Relaxed structures: Y4Rh3Au

One point defect at a time was put into Y4Rh3Au: Rh vacancy (site 1 of 2); Au-on-Rh antisite (site 1 of 2); Au vacancy. The perfect cell has 32 atoms. Its lattice was held, and the atoms relaxed.

Y4Rh3Au (P4/mmm), relaxed in r2SCAN:
{"group": "P4/mmm", "cell": {"a": 3.427, "c": 14.122}, "sites": [["Au", "1d", 0.5, 0.5, 0.5], ["Rh", "1c", 0.5, 0.5, 0], ["Rh", "2h", 0.5, 0.5, 0.244], ["Y", "2g", 0, 0, 0.122], ["Y", "2g", 0, 0, 0.3648]]}

Y4Rh3Au (P4/mmm), relaxed in PBEsol:
{"group": "P4/mmm", "cell": {"a": 3.394, "c": 13.978}, "sites": [["Au", "1d", 0.5, 0.5, 0.5], ["Rh", "1c", 0.5, 0.5, 0], ["Rh", "2h", 0.5, 0.5, 0.2439], ["Y", "2g", 0, 0, 0.122], ["Y", "2g", 0, 0, 0.3646]]}

A neutral Rh vacancy (site 1 of 2) in Y4Rh3Au (P4/mmm), 32-atom cell, relaxed in r2SCAN:
{"group": "I4/mmm", "cell": {"a": 6.853, "c": 28.244}, "sites": [["Au", "4d", 0, 0.5, 0.25], ["Au", "4e", 0, 0, 0.2494], ["Rh", "2a", 0, 0, 0], ["Rh", "4c", 0, 0.5, 0], ["Rh", "4e", 0, 0, 0.1209], ["Rh", "4e", 0, 0, 0.3773], ["Rh", "8g", 0, 0.5, 0.1216], ["Y", "16m", 0.249, 0.249, 0.0613], ["Y", "16m", 0.2497, 0.2497, 0.1823]]}

A neutral Rh vacancy (site 1 of 2) in Y4Rh3Au (P4/mmm), 32-atom cell, relaxed in PBEsol:
{"group": "I4/mmm", "cell": {"a": 6.788, "c": 27.955}, "sites": [["Au", "4d", 0, 0.5, 0.25], ["Au", "4e", 0, 0, 0.2498], ["Rh", "2a", 0, 0, 0], ["Rh", "4c", 0, 0.5, 0], ["Rh", "4e", 0, 0, 0.1204], ["Rh", "4e", 0, 0, 0.3769], ["Rh", "8g", 0, 0.5, 0.1215], ["Y", "16m", 0.2494, 0.2494, 0.0611], ["Y", "16m", 0.2495, 0.2495, 0.1822]]}

A neutral Au-on-Rh antisite (site 1 of 2) in Y4Rh3Au (P4/mmm), 32-atom cell, relaxed in r2SCAN:
{"group": "I4/mmm", "cell": {"a": 6.853, "c": 28.244}, "sites": [["Au", "2b", 0, 0, 0.5], ["Au", "4d", 0, 0.5, 0.25], ["Au", "4e", 0, 0, 0.2492], ["Rh", "2a", 0, 0, 0], ["Rh", "4c", 0, 0.5, 0], ["Rh", "4e", 0, 0, 0.1228], ["Rh", "4e", 0, 0, 0.3776], ["Rh", "8g", 0, 0.5, 0.1223], ["Y", "16m", 0.2465, 0.2465, 0.0622], ["Y", "16m", 0.2493, 0.2493, 0.3173]]}

A neutral Au-on-Rh antisite (site 1 of 2) in Y4Rh3Au (P4/mmm), 32-atom cell, relaxed in PBEsol:
{"group": "I4/mmm", "cell": {"a": 6.788, "c": 27.955}, "sites": [["Au", "2b", 0, 0, 0.5], ["Au", "4d", 0, 0.5, 0.25], ["Au", "4e", 0, 0, 0.2491], ["Rh", "2a", 0, 0, 0], ["Rh", "4c", 0, 0.5, 0], ["Rh", "4e", 0, 0, 0.1229], ["Rh", "4e", 0, 0, 0.3777], ["Rh", "8g", 0, 0.5, 0.1223], ["Y", "16m", 0.2465, 0.2465, 0.0622], ["Y", "16m", 0.2492, 0.2492, 0.3174]]}

A neutral Au vacancy in Y4Rh3Au (P4/mmm), 32-atom cell, relaxed in r2SCAN:
{"group": "I4/mmm", "cell": {"a": 6.853, "c": 28.244}, "sites": [["Au", "2a", 0, 0, 0], ["Au", "4c", 0, 0.5, 0], ["Rh", "4d", 0, 0.5, 0.25], ["Rh", "4e", 0, 0, 0.1264], ["Rh", "4e", 0, 0, 0.2498], ["Rh", "4e", 0, 0, 0.3733], ["Rh", "8g", 0, 0.5, 0.1276], ["Y", "16m", 0.2493, 0.2493, 0.4324], ["Y", "16m", 0.2499, 0.2499, 0.1889]]}

A neutral Au vacancy in Y4Rh3Au (P4/mmm), 32-atom cell, relaxed in PBEsol:
{"group": "I4/mmm", "cell": {"a": 6.788, "c": 27.955}, "sites": [["Au", "2a", 0, 0, 0], ["Au", "4c", 0, 0.5, 0], ["Rh", "4d", 0, 0.5, 0.25], ["Rh", "4e", 0, 0, 0.1262], ["Rh", "4e", 0, 0, 0.2498], ["Rh", "4e", 0, 0, 0.3729], ["Rh", "8g", 0, 0.5, 0.1276], ["Y", "16m", 0.249, 0.249, 0.4324], ["Y", "16m", 0.2498, 0.2498, 0.1889]]}
